Relaxed surfaces of CsS12Zr14 (Cmmm)

Miller indices refer to the conventional cell with roughly a = 6.9 Å, b = 7.0 Å, c = 23.3 Å. A slab's termination, or an adsorbate's site, needn't be the most stable one. Unless it was free, the lattice is the bulk crystal's, which may come from another functional.

A (001) slab (2 Cs, 24 S and 28 Zr atoms), relaxed in r2SCAN:
54
Lattice="6.9416 0 0 0 6.992 0 0 0 39.6677" pbc="T T F"
Cs 0 0 8.462
S 1.724 1.732 11.012
S 5.217 1.732 11.012
S 1.724 5.26 11.012
S 5.217 5.26 11.012
Zr 0 3.496 12.034
Zr 3.471 3.496 12.023
Zr 0 0 12.123
Zr 3.471 0 12.052
S 1.746 0 14.042
S 5.195 0 14.042
S 1.738 3.496 14.005
S 5.204 3.496 14.005
Zr 0 1.753 14.981
Zr 3.471 1.756 14.978
Zr 0 5.239 14.981
Zr 3.471 5.236 14.978
S 1.737 1.749 17.007
S 5.205 1.749 17.007
S 1.737 5.243 17.007
S 5.205 5.243 17.007
Zr 0 0 17.902
Zr 3.471 0 17.903
Zr 0 3.496 17.903
Zr 3.471 3.496 17.905
Zr 1.735 1.748 19.834
Zr 5.206 1.748 19.834
Zr 1.735 5.244 19.834
Zr 5.206 5.244 19.834
Zr 0 0 21.762
Zr 3.471 0 21.764
Zr 0 3.496 21.764
Zr 3.471 3.496 21.766
S 1.734 1.747 22.66
S 5.208 1.747 22.66
S 1.734 5.245 22.66
S 5.208 5.245 22.66
Zr 0 1.74 24.69
Zr 3.471 1.743 24.686
Zr 3.471 5.249 24.686
Zr 0 5.252 24.69
S 1.725 3.496 25.626
S 5.217 3.496 25.626
S 1.733 0 25.663
S 5.209 0 25.663
Zr 3.471 3.496 27.545
Zr 0 0 27.645
Zr 3.471 0 27.633
Zr 0 3.496 27.616
S 1.747 1.764 28.656
S 5.195 1.764 28.656
S 1.747 5.228 28.656
S 5.195 5.228 28.656
Cs 3.471 3.496 31.205

A (001) slab (1 Cs, 12 S and 14 Zr atoms), relaxed in r2SCAN with the first 14 atoms held:
27
Lattice="4.9263 0 0 -0.0356 4.9262 0 0 0 36.859" pbc="T T F"
S 1.226 1.235 14.018
S 3.664 3.691 14.018
Zr 3.687 1.23 14.97
Zr 1.204 3.696 14.97
S 2.463 0 16.999
S -0.018 2.463 16.999
Zr 0 0 17.896
Zr 2.445 2.463 17.895
Zr 2.463 0 19.834
Zr -0.018 2.463 19.834
Zr 0 0 21.771
Zr 2.445 2.463 21.772
S 2.463 0 22.668
S -0.018 2.463 22.668
Cs 0 0 8.299
S 2.463 0 10.982
S -0.018 2.463 10.982
Zr 2.445 2.463 12.031
Zr 0 0 12.083
Zr 3.686 1.232 24.694
Zr 1.205 3.695 24.694
S 1.223 1.232 25.662
S 3.668 3.695 25.662
Zr 0 0 27.652
Zr 2.445 2.463 27.652
S 2.463 0 28.613
S -0.018 2.463 28.613
